Relaxed crystal structures

KHgAsO4 (Fdd2), relaxed in r2SCAN:
{"group": "Fdd2", "cell": {"a": 6.273, "b": 13.302, "c": 10.203}, "sites": [["K", "8a", 0, 0, 0], ["Hg", "8a", 0, 0, 0.3485], ["As", "8a", 0, 0, 0.6612], ["O", "16b", 0.0633, 0.1945, 0.0059], ["O", "16b", 0.1097, 0.0847, 0.5545]]}

KZnAsO4 (Cc), relaxed in r2SCAN:
{"group": "Cc", "cell": {"a": 5.491, "b": 8.96, "c": 8.78, "beta": 89.66}, "sites": [["K", "4a", 0, -0.0052, 0.25], ["Zn", "4a", 1.0112, 0.3402, 0.0771], ["As", "4a", 1.0105, 0.3203, 0.4664], ["O", "4a", 0.1712, 0.5236, 0.0087], ["O", "4a", 0.6995, 0.3286, 0.9778], ["O", "4a", 0.2751, 0.197, 0.0899], ["O", "4a", 0.8944, 0.3257, 0.2891]]}

KLiMoO4 (Cc), relaxed in r2SCAN:
{"group": "Cc", "cell": {"a": 5.564, "b": 9.132, "c": 9.111, "beta": 90.21}, "sites": [["K", "4a", 0, 0.9983, 0.25], ["Li", "4a", -0.0001, 0.345, 0.0932], ["Mo", "4a", 0.0018, 0.3203, 0.4796], ["O", "4a", 0.1682, 0.521, 0.0264], ["O", "4a", 0.6894, 0.3355, 0.9944], ["O", "4a", 0.2521, 0.1995, 0.0967], ["O", "4a", 0.8997, 0.3328, 0.2961]]}

KBaNbO4 (P4/nmm), relaxed in r2SCAN:
{"group": "P4/nmm", "origin": 2, "cell": {"a": 4.03, "c": 13.584}, "sites": [["K", "2c", 0.25, 0.25, 0.5926], ["Ba", "2c", 0.25, 0.25, 0.898], ["Nb", "2c", 0.25, 0.25, 0.2564], ["O", "4f", 0.75, 0.25, 0.2453], ["O", "2c", 0.25, 0.25, 0.0989], ["O", "2c", 0.25, 0.25, 0.392]]}

KBaNbO4 (Cm), relaxed in r2SCAN:
{"group": "Cm", "cell": {"a": 5.743, "b": 5.726, "c": 7.286, "beta": 113.36}, "sites": [["K", "2a", 0.666, 0, 0.314], ["Ba", "2a", 0.3636, 0, 0.7091], ["Nb", "2a", 0.0317, 0, 0.0252], ["O", "4b", 0.2521, 0.2479, 0.0096], ["O", "2a", 0.1453, 0, 0.3079], ["O", "2a", 0.85, 0, 0.7228]]}

KBaNbO4 (I4mm), relaxed in r2SCAN:
{"group": "I4mm", "cell": {"a": 4.032, "c": 13.45}, "sites": [["K", "2a", 0, 0, 0.653], ["Ba", "2a", 0, 0, 0.3506], ["Nb", "2a", 0, 0, 0.0086], ["O", "4b", 0, 0.5, 0.0005], ["O", "2a", 0, 0, 0.1496], ["O", "2a", 0, 0, 0.857]]}

KBaNbO4 (Aem2), relaxed in HSE06:
{"group": "Aem2", "cell": {"a": 13.568, "b": 5.697, "c": 5.702}, "sites": [["K", "4c", 0.5924, 0.25, 0], ["Ba", "4c", 0.898, 0.25, -0.0012], ["Nb", "4c", 0.2549, 0.25, 0.0068], ["O", "8d", 0.2439, 0.0013, 0.2401], ["O", "4c", 0.099, 0.25, 0.9873], ["O", "4c", 0.3895, 0.25, 0.9878]]}

KSrTaO4 (I4mm), relaxed in r2SCAN:
{"group": "I4mm", "cell": {"a": 3.98, "c": 12.98}, "sites": [["K", "2a", 0, 0, 0], ["Sr", "2a", 0, 0, 0.3045], ["Ta", "2a", 0, 0, 0.6476], ["O", "2a", 0, 0, 0.4999], ["O", "2a", 0, 0, 0.8033], ["O", "4b", 0, 0.5, 0.1577]]}

KBaTaO4 (I4mm), relaxed in r2SCAN:
{"group": "I4mm", "cell": {"a": 4.019, "c": 13.488}, "sites": [["K", "2a", 0, 0, 0], ["Ba", "2a", 0, 0, 0.3051], ["Ta", "2a", 0, 0, 0.6453], ["O", "2a", 0, 0, 0.5041], ["O", "2a", 0, 0, 0.7964], ["O", "4b", 0, 0.5, 0.1532]]}

KBaNbO4 (Pnma), relaxed in r2SCAN:
{"group": "Pnma", "cell": {"a": 7.874, "b": 6.284, "c": 10.692}, "sites": [["K", "4c", 0.6671, 0.25, 0.434], ["Ba", "4c", 1.007, 0.25, 0.707], ["Nb", "4c", 0.2195, 0.25, 0.4127], ["O", "4c", 0.9919, 0.25, 0.4475], ["O", "4c", 0.3334, 0.25, 0.5647], ["O", "8d", 0.273, 0.0068, 0.3225]]}

KBaNbO4 (Cmc21), relaxed in r2SCAN:
{"group": "Cmc2_1", "cell": {"a": 5.733, "b": 13.358, "c": 5.768}, "sites": [["K", "4a", 0, 0.9017, 0.25], ["Ba", "4a", 0, 0.5991, 0.2526], ["Nb", "4a", 0, 0.2494, 0.2623], ["O", "8b", 0.2525, 0.2492, 0.988], ["O", "4a", 0, 0.3985, 0.2267], ["O", "4a", 0, 0.1065, 0.2312]]}

KBaNbO4 (Pna21), relaxed in r2SCAN:
{"group": "Pna2_1", "cell": {"a": 7.87, "b": 10.68, "c": 6.264}, "sites": [["K", "4a", 0.6666, 0.4319, 0.25], ["Ba", "4a", 0.0061, 0.7068, 0.2549], ["Nb", "4a", 0.2185, 0.4132, 0.2471], ["O", "4a", 0.9916, 0.447, 0.2154], ["O", "4a", 0.3296, 0.5652, 0.2787], ["O", "4a", 0.2865, 0.3374, -0.0046], ["O", "4a", 0.2604, 0.3088, 0.4793]]}
